Relaxed structures from a DFT study of Mo on Hf's site in HfO2 (P21/c)

They can include metastable forms and reference structures, such as a clean host or a free molecule. Learned potentials proposed many of the starting structures, and made any amorphous part.

A periodic cell (Hf47MoO96, charge -1, net moment 3 μB), relaxed in HSE06:
144
Lattice="-4.2489 10.3633 -5.2169 4.2489 10.3633 5.2169 11.0918 -5.1816 -5.2374" pbc="T T T"
Mo 7.807 5.307 -8.752
O 6.128 6.519 -7.934
O 6.648 3.813 -7.713
O 6.663 9.033 -7.733
O 8.489 0.884 -7.052
O 3.356 6.043 -7.028
O 8.527 6.088 -6.991
O 8.482 11.244 -7.043
Hf 5.095 4.978 -6.765
Hf 5.085 10.141 -6.763
Hf 7.307 2.365 -6.315
Hf 2.194 7.554 -6.311
Hf 7.299 7.56 -6.33
O 8.979 -1.673 -6.026
O 3.911 3.466 -6.028
O 9.02 3.468 -6.032
O -1.187 8.629 -6.032
O 3.912 8.636 -6.029
O 9.017 8.66 -6.03
O 10.72 -3.797 -5.494
O 10.85 1.267 -5.352
O 10.853 11.629 -5.35
O 5.742 1.255 -5.344
O 0.635 6.425 -5.341
O 5.737 6.44 -5.334
O 10.862 6.443 -5.345
O 0.624 11.61 -5.335
O 5.74 11.623 -5.348
O 6.22 3.929 -5.112
O 1.12 9.1 -5.112
O 6.218 9.111 -5.121
O 8.052 1.715 -4.425
O 2.935 6.898 -4.415
O 8.038 6.913 -4.422
O -2.212 12.062 -4.415
O 2.936 12.08 -4.424
O 8.057 12.089 -4.435
Hf 9.794 -2.412 -4.161
Hf 9.761 7.991 -4.151
Hf 9.786 13.205 -4.162
Hf 4.657 2.806 -4.146
Hf 9.766 2.808 -4.15
Hf -0.443 7.975 -4.138
Hf 4.656 7.987 -4.141
Hf -0.516 13.138 -4.136
Hf 4.65 13.17 -4.146
Hf 6.883 0.203 -3.702
Hf 11.982 0.218 -3.715
Hf 1.763 5.385 -3.694
Hf 6.87 5.401 -3.706
Hf 11.988 5.404 -3.71
Hf 1.758 10.575 -3.699
Hf 6.879 10.588 -3.717
Hf 11.987 10.588 -3.715
Hf 6.872 15.763 -3.707
O 8.593 -0.88 -3.419
O 3.477 4.3 -3.41
O 8.586 4.312 -3.426
O -1.545 9.471 -3.4
O 3.485 9.497 -3.424
O 8.588 9.495 -3.425
O 3.47 14.673 -3.422
O 8.58 14.672 -3.419
O 5.311 1.332 -2.731
O 10.418 1.335 -2.74
O 0.202 6.509 -2.724
O 5.302 6.514 -2.725
O 10.403 6.518 -2.742
O 0.202 11.691 -2.718
O 5.312 11.699 -2.742
O 10.418 11.693 -2.742
O 5.301 16.879 -2.734
O 5.789 -1.339 -2.505
O 0.665 3.836 -2.496
O 5.786 3.845 -2.501
O 10.894 3.848 -2.516
O 0.723 9.02 -2.488
O 5.79 9.027 -2.51
O 10.895 9.031 -2.515
O 0.665 14.21 -2.492
O 5.778 14.211 -2.508
O 2.509 0.865 -1.827
O 7.615 0.866 -1.812
O 2.505 6.042 -1.805
O 7.611 6.048 -1.815
O 12.704 6.056 -1.834
O 2.511 11.239 -1.813
O 7.616 11.236 -1.824
O 2.493 16.417 -1.81
Hf 4.216 -0.219 -1.53
Hf 4.217 4.948 -1.516
Hf -0.894 4.957 -1.517
Hf 9.332 4.968 -1.539
Hf -0.866 10.136 -1.517
Hf 4.225 10.148 -1.537
Hf 9.333 10.15 -1.541
Hf -0.893 15.334 -1.521
Hf 4.211 15.333 -1.535
Hf 1.306 2.334 -1.067
Hf 6.434 2.373 -1.089
Hf 11.56 2.38 -1.1
Hf 1.338 7.549 -1.087
Hf 6.435 7.552 -1.094
Hf 11.553 7.564 -1.098
Hf 1.328 12.742 -1.089
Hf 6.447 12.744 -1.101
Hf 1.319 17.949 -1.081
O 3.031 3.456 -0.795
O 8.154 3.46 -0.816
O 13.253 3.486 -0.819
O 3.055 8.641 -0.808
O 8.152 8.641 -0.818
O 3.047 13.827 -0.808
O 4.869 6.431 -0.115
O 9.977 6.438 -0.129
O 4.883 11.621 -0.138
O 0.238 3.948 0.113
O 5.345 3.914 0.111
O 10.462 3.929 0.099
O 0.245 9.108 0.113
O 5.358 9.105 0.099
O 10.454 9.109 0.101
O 0.242 14.294 0.115
O 5.358 14.284 0.107
O 0.222 19.5 0.083
O 2.072 6.905 0.804
O 7.177 6.897 0.794
O 12.28 6.909 0.79
O 2.076 12.085 0.798
O 7.193 12.079 0.782
O 2.071 17.272 0.8
Hf 3.787 7.997 1.088
Hf 8.896 7.984 1.072
Hf 3.794 13.169 1.082
Hf 5.993 5.39 1.522
Hf 6.015 10.578 1.504
O 2.609 4.317 1.811
O 2.608 9.496 1.803
O 7.732 9.489 1.794
O 2.611 14.672 1.804
O 4.458 11.681 2.449
O 4.436 6.523 2.495
O 4.927 9.033 2.704
Hf 3.363 10.176 3.705

A periodic cell (Hf47MoO96, charge +1, net moment 1 μB), relaxed in HSE06:
144
Lattice="-4.2489 10.3633 -5.2169 4.2489 10.3633 5.2169 11.0918 -5.1816 -5.2374" pbc="T T T"
Hf 7.741 5.388 -8.932
O 6.171 6.513 -7.954
O 6.649 3.847 -7.732
O 6.654 9.03 -7.729
O 8.504 0.902 -7.083
O 8.485 6.051 -7.051
O 3.362 6.054 -7.039
O 8.492 11.242 -7.05
Hf 5.084 4.966 -6.752
Hf 5.084 10.148 -6.753
Hf 7.31 2.377 -6.324
Hf 2.192 7.555 -6.32
Hf 7.302 7.551 -6.321
O -1.345 8.637 -6.052
O 9.023 -1.71 -6.037
O 3.905 3.464 -6.027
O 9.023 3.47 -6.03
O 9.02 8.642 -6.042
O 3.892 8.657 -6.022
O 5.744 1.257 -5.354
O 10.862 1.255 -5.352
O 10.861 6.44 -5.351
O 10.931 11.666 -5.407
O 10.858 -3.942 -5.344
O 0.602 6.444 -5.346
O 5.731 6.439 -5.341
O 0.627 11.619 -5.344
O 5.737 11.625 -5.34
O 6.22 3.924 -5.12
O 1.025 9.101 -5.132
O 6.212 9.104 -5.117
O 8.059 1.703 -4.448
O 2.918 6.907 -4.427
O 8.052 6.887 -4.44
O -2.175 12.076 -4.419
O 2.93 12.084 -4.423
O 8.073 12.057 -4.446
Hf 9.761 7.978 -4.152
Hf 9.768 13.18 -4.153
Hf 9.768 -2.377 -4.146
Hf 4.654 2.803 -4.148
Hf 9.767 2.807 -4.148
Hf -0.464 7.985 -4.131
Hf 4.646 7.988 -4.14
Hf -0.464 13.164 -4.142
Hf 4.642 13.174 -4.137
Hf 6.877 0.209 -3.713
Hf 11.985 0.217 -3.716
Hf 1.759 5.399 -3.7
Hf 6.871 5.394 -3.705
Hf 12.004 5.393 -3.703
Hf 1.752 10.58 -3.702
Hf 6.874 10.576 -3.71
Hf 11.983 10.557 -3.712
Hf 6.875 15.761 -3.712
O 8.588 -0.882 -3.419
O 3.47 4.306 -3.422
O 8.584 4.297 -3.414
O -1.639 9.473 -3.414
O 3.46 9.487 -3.416
O 8.586 9.475 -3.421
O 3.458 14.691 -3.383
O 8.586 14.665 -3.421
O 10.425 11.687 -2.767
O 5.295 1.316 -2.732
O 10.424 1.332 -2.738
O 0.182 6.524 -2.737
O 5.301 6.513 -2.727
O 10.433 6.512 -2.74
O 0.192 11.699 -2.728
O 5.309 11.699 -2.734
O 5.292 16.872 -2.73
O 5.783 -1.34 -2.507
O 0.665 3.841 -2.502
O 5.78 3.837 -2.51
O 10.906 3.847 -2.51
O 0.674 9.029 -2.503
O 5.777 9.028 -2.5
O 10.911 9.03 -2.519
O 0.678 14.22 -2.502
O 5.775 14.213 -2.497
O 2.512 0.882 -1.818
O 7.621 0.881 -1.829
O 12.751 6.046 -1.823
O 2.494 6.051 -1.816
O 7.618 6.059 -1.822
O 2.503 11.248 -1.821
O 7.622 11.235 -1.827
O 2.442 16.485 -1.778
Hf 4.209 -0.205 -1.551
Hf -0.89 4.967 -1.524
Hf 4.212 4.962 -1.539
Hf 9.334 4.964 -1.537
Hf -0.892 10.149 -1.52
Hf 4.215 10.15 -1.53
Hf 9.334 10.141 -1.542
Hf -0.902 15.322 -1.533
Hf 4.248 15.317 -1.515
Hf 1.323 2.373 -1.085
Hf 6.443 2.371 -1.099
Hf 11.553 2.373 -1.098
Hf 11.566 7.548 -1.105
Hf 1.332 7.562 -1.084
Hf 6.44 7.556 -1.093
Hf 1.326 12.74 -1.09
Hf 6.447 12.728 -1.099
Mo 1.36 17.864 -1.086
O 3.04 3.461 -0.807
O 8.146 3.477 -0.795
O 13.264 3.47 -0.808
O 3.046 8.648 -0.797
O 8.151 8.646 -0.809
O 3.026 13.862 -0.794
O 4.866 6.432 -0.109
O 9.991 6.437 -0.128
O 4.871 11.626 -0.123
O 0.244 3.919 0.114
O 5.352 3.926 0.101
O 10.464 3.921 0.108
O 0.249 9.106 0.119
O 5.35 9.107 0.125
O 10.469 9.103 0.093
O 0.223 14.306 0.109
O 5.352 14.293 0.099
O 0.265 19.436 0.107
O 2.041 17.277 0.709
O 2.084 6.899 0.802
O 7.183 6.889 0.798
O 12.302 6.896 0.783
O 2.076 12.084 0.796
O 7.187 12.071 0.785
Hf 3.796 7.983 1.089
Hf 8.904 7.982 1.068
Hf 3.791 13.162 1.083
Hf 5.993 5.385 1.489
Hf 6.019 10.578 1.517
O 2.626 4.321 1.803
O 2.657 9.493 1.818
O 7.729 9.487 1.801
O 2.615 14.683 1.798
O 4.486 6.539 2.537
O 4.451 11.676 2.494
O 4.993 8.966 2.786
Hf 3.38 10.121 3.711

A periodic cell (Hf47MoO96, charge +1, net moment 1 μB), relaxed in HSE06:
144
Lattice="-4.2489 10.3633 -5.2169 4.2489 10.3633 5.2169 11.0918 -5.1816 -5.2374" pbc="T T T"
Hf 7.736 5.396 -8.933
O 6.171 6.519 -7.957
O 6.639 3.848 -7.723
O 6.638 9.033 -7.72
O 8.485 6.055 -7.051
O 8.48 0.879 -7.045
O 3.365 6.067 -7.044
O 8.473 11.237 -7.046
Hf 5.078 4.97 -6.754
Hf 5.11 10.137 -6.738
Hf 7.302 2.375 -6.316
Hf 7.31 7.548 -6.322
Hf 2.188 7.56 -6.314
O 9.008 -1.703 -6.018
O 3.909 3.467 -6.02
O 9.013 3.466 -6.033
O -1.21 8.643 -6.027
O 9.016 8.647 -6.034
O 3.888 8.682 -6.017
O 10.853 1.256 -5.351
O 10.855 6.44 -5.361
O 5.714 11.627 -5.352
O 0.701 11.667 -5.394
O 10.848 -3.919 -5.346
O 5.728 1.252 -5.333
O 0.631 6.441 -5.337
O 5.733 6.446 -5.346
O 10.842 11.622 -5.347
O 6.212 3.927 -5.099
O 1.085 9.125 -5.114
O 6.214 9.113 -5.124
O 2.904 12.097 -4.514
O 8.045 1.709 -4.425
O 2.938 6.904 -4.427
O 8.049 6.891 -4.438
O -2.157 12.058 -4.432
O 8.029 12.09 -4.434
Hf 9.766 2.802 -4.155
Hf 9.765 7.986 -4.154
Hf 9.753 -2.369 -4.144
Hf 4.658 2.803 -4.135
Hf -0.468 7.979 -4.138
Hf 4.653 7.982 -4.14
Hf -0.462 13.182 -4.139
Hf 4.647 13.167 -4.138
Hf 9.758 13.171 -4.147
Hf 6.855 0.205 -3.735
Hf 11.986 0.218 -3.718
Hf 1.775 5.395 -3.689
Hf 6.881 5.398 -3.706
Hf 11.988 5.392 -3.72
Hf 1.754 10.559 -3.698
Hf 6.87 10.582 -3.706
Hf 11.982 10.577 -3.712
Hf 6.863 15.763 -3.708
O 8.569 -0.852 -3.389
O 3.519 4.313 -3.405
O 8.592 4.306 -3.423
O -1.643 9.477 -3.407
O 3.477 9.503 -3.425
O 8.581 9.489 -3.428
O 3.472 14.656 -3.42
O 8.571 14.67 -3.422
O 0.196 11.688 -2.753
O 10.403 1.328 -2.736
O 5.348 1.359 -2.686
O 0.204 6.513 -2.726
O 5.314 6.496 -2.73
O 10.406 6.499 -2.739
O 5.293 11.707 -2.744
O 10.412 11.696 -2.734
O 5.303 16.883 -2.734
O 5.789 -1.324 -2.508
O 0.676 3.849 -2.496
O 10.894 3.843 -2.513
O 0.681 9.031 -2.505
O 5.777 9.025 -2.509
O 10.891 9.02 -2.517
O 0.668 14.211 -2.501
O 5.785 14.213 -2.509
O 5.856 3.786 -2.437
O 2.523 11.267 -1.852
O 2.511 0.881 -1.819
O 7.553 0.941 -1.784
O 2.522 6.048 -1.809
O 7.623 6.065 -1.825
O 12.732 6.064 -1.836
O 7.605 11.234 -1.822
O 2.505 16.416 -1.82
Hf 9.32 4.979 -1.557
Hf 4.209 -0.222 -1.54
Hf 4.242 4.94 -1.512
Hf -0.896 4.966 -1.523
Hf -0.895 10.142 -1.528
Hf 4.221 10.15 -1.53
Hf 9.323 10.145 -1.545
Hf -0.897 15.331 -1.521
Hf 4.219 15.332 -1.526
Mo 6.472 2.321 -1.092
Hf 1.324 2.374 -1.084
Hf 11.552 2.375 -1.109
Hf 1.336 7.549 -1.091
Hf 6.434 7.556 -1.092
Hf 11.554 7.555 -1.105
Hf 1.329 12.742 -1.093
Hf 6.443 12.746 -1.09
Hf 1.321 17.916 -1.09
O 3.035 3.471 -0.794
O 8.014 3.457 -0.841
O 13.252 3.476 -0.811
O 8.151 8.644 -0.813
O 3.042 8.655 -0.806
O 3.043 13.835 -0.799
O 4.877 6.422 -0.113
O 9.987 6.439 -0.133
O 4.882 11.619 -0.121
O 0.234 3.922 0.122
O 5.376 3.893 0.1
O 10.385 3.921 0.079
O 0.239 9.104 0.107
O 5.355 9.102 0.107
O 10.463 9.109 0.094
O 0.239 14.288 0.111
O 5.361 14.289 0.112
O 0.232 19.468 0.114
O 2.073 6.897 0.797
O 7.186 6.896 0.791
O 12.29 6.904 0.787
O 2.078 12.068 0.783
O 7.195 12.082 0.796
O 2.071 17.252 0.791
Hf 3.788 7.988 1.085
Hf 8.896 7.983 1.069
Hf 3.786 13.172 1.083
Hf 6.009 5.39 1.516
Hf 6.005 10.582 1.515
O 2.605 4.303 1.81
O 2.607 9.483 1.812
O 7.737 9.504 1.796
O 2.603 14.662 1.817
O 4.439 6.514 2.494
O 4.443 11.697 2.493
O 4.922 9.031 2.718
Hf 3.353 10.149 3.694

A periodic cell (Hf47MoO96, net moment 2 μB), relaxed in HSE06:
144
Lattice="-4.2489 10.3633 -5.2169 4.2489 10.3633 5.2169 11.0918 -5.1816 -5.2374" pbc="T T T"
Mo 7.719 5.403 -8.898
O 6.17 6.505 -7.952
O 6.671 3.866 -7.747
O 6.648 9.028 -7.73
O 8.473 6.073 -7.118
O 8.485 0.872 -7.042
O 3.37 6.058 -7.035
O 8.482 11.236 -7.045
Hf 5.088 4.968 -6.761
Hf 5.082 10.152 -6.755
Hf 7.31 2.379 -6.324
Hf 2.189 7.558 -6.309
Hf 7.3 7.564 -6.327
O 9.035 -1.733 -6.037
O 3.909 3.463 -6.03
O 9.018 3.481 -6.04
O -1.196 8.636 -6.03
O 3.907 8.649 -6.028
O 9.022 8.644 -6.04
O 10.851 1.256 -5.352
O 10.847 6.436 -5.361
O 10.855 11.625 -5.351
O 10.87 -3.957 -5.287
O 5.742 1.258 -5.346
O 0.62 6.442 -5.332
O 5.739 6.443 -5.347
O 0.63 11.62 -5.34
O 5.743 11.622 -5.342
O 6.22 3.926 -5.125
O 1.104 9.108 -5.108
O 6.222 9.106 -5.119
O 8.065 6.876 -4.463
O 8.054 1.72 -4.44
O 2.935 6.899 -4.424
O -2.181 12.059 -4.418
O 2.94 12.079 -4.428
O 8.06 12.083 -4.431
Hf 9.768 2.81 -4.15
Hf 9.768 7.985 -4.154
Hf 9.772 -2.382 -4.143
Hf 4.651 2.807 -4.145
Hf -0.478 7.996 -4.14
Hf 4.652 7.988 -4.143
Hf -0.479 13.156 -4.132
Hf 4.653 13.172 -4.14
Hf 9.785 13.19 -4.149
Hf 6.876 0.218 -3.71
Hf 11.987 0.217 -3.715
Hf 1.756 5.398 -3.697
Hf 6.873 5.397 -3.71
Hf 11.993 5.393 -3.711
Hf 1.762 10.582 -3.705
Hf 6.88 10.584 -3.708
Hf 11.986 10.579 -3.712
Hf 6.873 15.762 -3.703
O 8.592 -0.872 -3.426
O 3.474 4.308 -3.415
O 8.588 4.303 -3.421
O -1.692 9.508 -3.433
O 3.471 9.487 -3.414
O 8.588 9.482 -3.424
O 3.472 14.669 -3.413
O 8.584 14.668 -3.418
O 5.309 1.335 -2.734
O 10.421 1.337 -2.739
O 0.191 6.52 -2.725
O 5.308 6.514 -2.733
O 10.427 6.516 -2.741
O 0.195 11.695 -2.728
O 5.307 11.698 -2.729
O 10.424 11.709 -2.737
O 5.306 16.879 -2.729
O 5.788 -1.333 -2.506
O 0.673 3.843 -2.494
O 5.787 3.849 -2.508
O 10.902 3.848 -2.511
O 0.637 9.035 -2.506
O 5.785 9.029 -2.507
O 10.902 9.031 -2.511
O 0.67 14.207 -2.497
O 5.784 14.212 -2.503
O 2.511 0.873 -1.822
O 7.62 0.879 -1.824
O 12.737 6.049 -1.818
O 2.5 6.053 -1.809
O 7.625 6.065 -1.832
O 2.502 11.236 -1.814
O 7.618 11.236 -1.821
O 2.5 16.415 -1.813
Hf 4.222 -0.215 -1.532
Hf -0.889 4.96 -1.523
Hf 4.216 4.962 -1.529
Hf 9.335 4.966 -1.538
Hf 4.22 10.148 -1.53
Hf 9.335 10.147 -1.537
Hf -0.901 10.156 -1.542
Hf -0.892 15.332 -1.524
Hf 4.216 15.331 -1.527
Hf 1.333 2.356 -1.067
Hf 6.439 2.379 -1.095
Hf 11.561 2.375 -1.096
Hf 1.321 7.559 -1.09
Hf 6.441 7.557 -1.096
Hf 11.559 7.554 -1.101
Hf 1.329 12.739 -1.088
Hf 6.441 12.74 -1.093
Hf 1.329 17.926 -1.088
O 3.038 3.456 -0.801
O 8.155 3.471 -0.807
O 13.281 3.463 -0.816
O 3.037 8.648 -0.807
O 8.157 8.648 -0.811
O 3.043 13.826 -0.799
O 4.873 6.438 -0.123
O 9.989 6.438 -0.127
O 4.871 11.62 -0.112
O 0.241 3.92 0.118
O 5.348 3.922 0.107
O 10.47 3.925 0.101
O 0.241 9.108 0.11
O 5.352 9.106 0.104
O 10.47 9.107 0.099
O 0.238 14.288 0.115
O 5.353 14.289 0.11
O 0.265 19.484 0.113
O 2.068 6.901 0.795
O 7.186 6.894 0.788
O 12.297 6.902 0.79
O 2.068 12.081 0.802
O 7.185 12.08 0.79
O 2.072 17.259 0.798
Hf 3.786 7.988 1.079
Hf 8.901 7.987 1.074
Hf 3.789 13.169 1.089
Hf 6.005 5.394 1.516
Hf 6.009 10.578 1.52
O 2.61 4.311 1.807
O 2.614 9.487 1.813
O 7.725 9.489 1.796
O 2.611 14.672 1.808
O 4.44 6.516 2.49
O 4.436 11.695 2.515
O 4.924 9.028 2.715
Hf 3.368 10.144 3.706

A periodic cell (Hf47MoO96, charge -2, net moment 2 μB), relaxed in HSE06:
144
Lattice="-4.2489 10.3633 -5.2169 4.2489 10.3633 5.2169 11.0918 -5.1816 -5.2374" pbc="T T T"
Mo 7.721 5.396 -8.678
O 5.956 6.591 -7.839
O 6.638 3.748 -7.714
O 6.683 9.068 -7.734
O 8.487 0.872 -7.049
O 3.322 6.009 -7.005
O 8.487 11.254 -7.041
O 8.493 6.061 -6.891
Hf 5.136 4.976 -6.787
Hf 5.087 10.14 -6.765
Hf 7.305 2.355 -6.318
Hf 2.196 7.543 -6.306
Hf 7.283 7.565 -6.337
O 8.986 -1.67 -6.023
O 9.024 3.444 -6.031
O 3.913 3.46 -6.023
O -1.189 8.635 -6.033
O 3.912 8.633 -6.027
O 9.02 8.662 -6.037
O 10.722 -3.798 -5.498
O 5.742 1.253 -5.343
O 10.853 1.267 -5.349
O 0.632 6.427 -5.335
O 5.736 6.437 -5.296
O 10.864 6.448 -5.343
O 0.637 11.618 -5.34
O 5.738 11.627 -5.347
O 10.851 11.624 -5.349
O 6.235 3.929 -5.108
O 1.117 9.11 -5.111
O 6.215 9.119 -5.123
O 8.053 1.714 -4.412
O 2.929 6.914 -4.402
O 8.028 6.942 -4.393
O -2.176 12.099 -4.429
O 2.936 12.091 -4.42
O 8.055 12.092 -4.433
Hf 4.659 2.818 -4.151
Hf 9.758 7.989 -4.153
Hf 9.798 13.207 -4.162
Hf 9.827 -2.421 -4.15
Hf 9.765 2.812 -4.15
Hf -0.468 8.013 -4.124
Hf 4.658 7.987 -4.141
Hf -0.513 13.145 -4.147
Hf 4.651 13.175 -4.144
Hf 6.89 0.201 -3.698
Hf 11.986 0.223 -3.714
Hf 1.755 5.396 -3.693
Hf 6.872 5.411 -3.706
Hf 11.986 5.407 -3.713
Hf 1.754 10.581 -3.698
Hf 6.882 10.593 -3.717
Hf 11.989 10.584 -3.716
Hf 6.882 15.768 -3.694
O 8.602 -0.879 -3.417
O 3.481 4.318 -3.417
O 8.594 4.323 -3.431
O -1.565 9.503 -3.398
O 3.489 9.51 -3.428
O 8.592 9.502 -3.429
O 3.471 14.682 -3.424
O 8.583 14.673 -3.423
O 5.316 1.337 -2.733
O 10.419 1.345 -2.737
O 0.196 6.521 -2.72
O 5.302 6.522 -2.711
O 10.403 6.516 -2.741
O 0.201 11.704 -2.713
O 5.314 11.701 -2.743
O 10.413 11.663 -2.747
O 5.291 16.883 -2.735
O 5.792 -1.34 -2.502
O 0.671 3.841 -2.497
O 5.789 3.852 -2.505
O 10.897 3.853 -2.515
O 0.731 9.028 -2.489
O 5.793 9.029 -2.511
O 10.897 9.021 -2.514
O 0.674 14.221 -2.487
O 5.772 14.208 -2.507
O 2.516 0.865 -1.831
O 7.615 0.865 -1.806
O 2.502 6.049 -1.801
O 7.608 6.044 -1.803
O 12.707 6.059 -1.837
O 2.514 11.246 -1.813
O 7.615 11.231 -1.819
O 2.492 16.42 -1.804
Hf 4.223 -0.217 -1.528
Hf -0.888 4.955 -1.515
Hf 4.222 4.961 -1.52
Hf 9.337 4.974 -1.537
Hf -0.895 10.137 -1.533
Hf 9.338 10.15 -1.544
Hf 4.228 10.155 -1.541
Hf -0.893 15.336 -1.522
Hf 4.211 15.34 -1.53
Hf 1.326 2.334 -1.054
Hf 6.436 2.38 -1.092
Hf 11.559 2.385 -1.097
Hf 1.332 7.559 -1.088
Hf 6.437 7.556 -1.091
Hf 11.565 7.563 -1.09
Hf 1.325 12.745 -1.088
Hf 6.457 12.753 -1.098
Hf 1.311 17.962 -1.073
O 3.05 3.464 -0.816
O 8.163 3.459 -0.822
O 13.239 3.496 -0.819
O 3.057 8.648 -0.813
O 8.156 8.639 -0.822
O 3.049 13.829 -0.807
O 4.868 6.441 -0.109
O 9.979 6.443 -0.127
O 4.886 11.625 -0.139
O 5.36 3.929 0.103
O 10.461 3.935 0.103
O 0.257 3.952 0.11
O 0.242 9.112 0.111
O 5.362 9.111 0.095
O 10.458 9.111 0.102
O 0.246 14.294 0.115
O 5.359 14.287 0.11
O 0.208 19.485 0.063
O 2.071 6.921 0.805
O 7.175 6.906 0.799
O 12.286 6.906 0.79
O 2.08 12.085 0.797
O 7.194 12.086 0.789
O 2.064 17.276 0.805
Hf 3.788 8.004 1.086
Hf 8.901 7.986 1.073
Hf 3.8 13.17 1.084
Hf 5.992 5.397 1.528
Hf 6.018 10.583 1.504
O 2.627 4.344 1.801
O 2.611 9.5 1.802
O 7.739 9.494 1.791
O 2.616 14.67 1.805
O 4.464 11.683 2.448
O 4.437 6.536 2.499
O 4.934 9.041 2.696
Hf 3.369 10.173 3.71

A periodic cell (Hf47MoO96, charge -3, net moment 1 μB), relaxed in HSE06:
144
Lattice="-4.2489 10.3633 -5.2169 4.2489 10.3633 5.2169 11.0918 -5.1816 -5.2374" pbc="T T T"
Mo 7.853 5.448 -8.433
O 6.014 6.593 -7.955
O 6.669 9.065 -7.75
O 6.646 3.783 -7.721
O 8.985 6.802 -7.287
O 8.494 0.895 -7.064
O 8.504 11.324 -7.092
O 3.366 6.047 -7.028
Hf 5.179 5.008 -6.767
Hf 5.094 10.13 -6.761
Hf 7.347 7.495 -6.401
Hf 7.311 2.364 -6.311
Hf 2.2 7.543 -6.312
O -1.174 8.612 -6.062
O 8.953 -1.643 -6.039
O 3.926 3.492 -6.015
O 9.015 3.472 -6.015
O 3.895 8.65 -6.025
O 8.927 8.871 -5.88
O 10.681 -3.766 -5.539
O 10.843 1.271 -5.358
O 5.739 11.633 -5.359
O 5.741 1.259 -5.337
O 0.632 6.424 -5.339
O 5.701 6.449 -5.291
O 10.88 6.462 -5.341
O 0.617 11.603 -5.344
O 10.853 11.622 -5.344
O 6.23 3.913 -5.093
O 1.124 9.097 -5.122
O 6.196 9.118 -5.118
O 8.107 6.818 -4.535
O -2.254 12.03 -4.483
O 8.074 12.057 -4.453
O 8.062 1.699 -4.436
O 2.93 6.902 -4.415
O 2.951 12.067 -4.438
Hf 9.794 -2.391 -4.185
Hf 9.772 2.828 -4.157
Hf 9.764 8.008 -4.171
Hf 9.801 13.221 -4.163
Hf 4.656 2.82 -4.142
Hf -0.444 7.999 -4.134
Hf 4.671 7.982 -4.146
Hf -0.594 13.102 -4.081
Hf 4.647 13.172 -4.144
Hf 6.884 0.212 -3.698
Hf 11.973 0.238 -3.723
Hf 1.758 5.401 -3.687
Hf 6.872 5.408 -3.728
Hf 11.973 5.402 -3.732
Hf 1.77 10.558 -3.701
Hf 6.89 10.576 -3.726
Hf 11.987 10.593 -3.719
Hf 6.893 15.766 -3.692
O -1.557 9.497 -3.494
O 8.578 -0.885 -3.413
O 3.461 4.297 -3.391
O 8.566 4.289 -3.403
O 3.498 9.487 -3.413
O 3.451 14.656 -3.404
O 8.58 14.663 -3.403
O 8.542 9.427 -3.341
O 0.309 11.696 -2.757
O 5.333 11.695 -2.755
O 5.31 1.336 -2.732
O 10.412 1.347 -2.745
O 0.191 6.519 -2.724
O 5.304 6.513 -2.713
O 10.395 6.517 -2.745
O 10.412 11.679 -2.742
O 5.301 16.872 -2.732
O 5.785 -1.343 -2.506
O 0.658 3.844 -2.508
O 5.772 3.854 -2.484
O 10.881 3.863 -2.499
O 0.707 9.042 -2.503
O 5.801 9.02 -2.502
O 10.89 9.034 -2.515
O 0.634 14.217 -2.458
O 5.772 14.212 -2.504
O 2.519 0.872 -1.854
O 7.633 6.092 -1.856
O 12.7 6.067 -1.85
O 7.618 0.882 -1.816
O 2.494 6.063 -1.805
O 2.56 11.254 -1.82
O 7.63 11.253 -1.827
O 2.484 16.41 -1.801
Hf -1.072 10.249 -1.648
Hf 4.216 -0.221 -1.53
Hf 4.19 4.943 -1.494
Hf -0.891 4.965 -1.525
Hf 9.327 4.973 -1.538
Hf 4.239 10.148 -1.541
Hf 9.33 10.141 -1.528
Hf -0.918 15.346 -1.5
Hf 4.202 15.334 -1.529
Hf 1.294 2.319 -1.08
Hf 6.416 2.374 -1.074
Hf 11.553 2.388 -1.099
Hf 6.43 7.544 -1.087
Hf 1.301 7.603 -1.09
Hf 11.548 7.557 -1.109
Hf 1.328 12.717 -1.096
Hf 6.474 12.761 -1.104
Hf 1.308 17.972 -1.069
O 3.011 3.458 -0.773
O 8.13 3.491 -0.795
O 13.213 3.528 -0.792
O 3.051 8.657 -0.807
O 8.133 8.652 -0.782
O 3.046 13.828 -0.802
O 4.867 6.426 -0.11
O 9.968 6.443 -0.131
O 4.907 11.626 -0.149
O 5.315 3.899 0.142
O 10.451 3.935 0.113
O 0.236 3.961 0.093
O 5.356 9.1 0.103
O 10.446 9.11 0.104
O 0.255 14.286 0.129
O 5.363 14.289 0.107
O 0.2 19.469 0.071
O 0.259 9.083 0.153
O 2.079 6.904 0.779
O 7.179 6.868 0.792
O 12.269 6.913 0.771
O 2.102 12.061 0.786
O 7.205 12.082 0.775
O 2.073 17.273 0.8
Hf 3.773 8.003 1.089
Hf 8.894 7.978 1.077
Hf 3.797 13.171 1.074
Hf 5.969 5.377 1.54
Hf 6.018 10.58 1.495
O 2.588 4.329 1.827
O 2.601 9.486 1.819
O 7.731 9.486 1.79
O 2.608 14.668 1.8
O 4.464 11.68 2.43
O 4.44 6.547 2.497
O 4.932 9.051 2.702
Hf 3.361 10.175 3.721
